Relaxed crystal structures

K2AuSb (Cmcm), relaxed in r2SCAN:
{"group": "Cmcm", "cell": {"a": 10.505, "b": 7.848, "c": 6.588}, "sites": [["K", "8g", 0.3306, 0.1695, 0.25], ["Au", "4a", 0, 0, 0], ["Sb", "4c", 0, 0.2665, 0.25]]}

Cs2Au2Sb (P-3m1), relaxed in r2SCAN:
{"group": "P-3m1", "cell": {"a": 6.693, "c": 10.248}, "sites": [["Cs", "2c", 0, 0, 0.1769], ["Cs", "2d", "1/3", "2/3", 0.6516], ["Au", "3e", 0.5, 0, 0], ["Au", "1b", 0, 0, 0.5], ["Sb", "2d", "1/3", "2/3", 0.1805]]}

Rb2Au2Sb (P-3m1), relaxed in r2SCAN:
{"group": "P-3m1", "cell": {"a": 6.399, "c": 9.787}, "sites": [["Rb", "2c", 0, 0, 0.1743], ["Rb", "2d", "1/3", "2/3", 0.6365], ["Au", "3e", 0.5, 0, 0], ["Au", "1b", 0, 0, 0.5], ["Sb", "2d", "1/3", "2/3", 0.1995]]}

CsAu2Sb (I41/amd), relaxed in r2SCAN:
{"group": "I4_1/amd", "origin": 2, "cell": {"a": 6.063, "c": 17.001}, "sites": [["Cs", "4b", 0, 0.25, 0.375], ["Au", "8c", 0, 0, 0], ["Sb", "4a", 0, 0.75, 0.125]]}

CsAu2Sb (R-3m), relaxed in r2SCAN:
{"group": "R-3m", "cell": {"a": 6.876, "c": 25.647}, "sites": [["Cs", "6c", 0, 0, 0.4149], ["Au", "9d", 0.5, 0, 0.5], ["Au", "3a", 0, 0, 0], ["Sb", "6c", 0, 0, 0.1009]]}

CsAu3Sb2 (R-3m), relaxed in r2SCAN:
{"group": "R-3m", "cell": {"a": 8.849, "c": 10.79}, "sites": [["Cs", "3a", 0, 0, 0], ["Au", "9e", 0.5, 0, 0], ["Sb", "6c", 0, 0, 0.3695]]}

CsAuSb (C2/m), relaxed in r2SCAN:
{"group": "C2/m", "cell": {"a": 11.006, "b": 7.156, "c": 6.51, "beta": 122.12}, "sites": [["Cs", "4i", 0.6331, 0, 0.3756], ["Au", "4e", 0.25, 0.25, 0], ["Sb", "4i", 0.9595, 0, 0.1832]]}
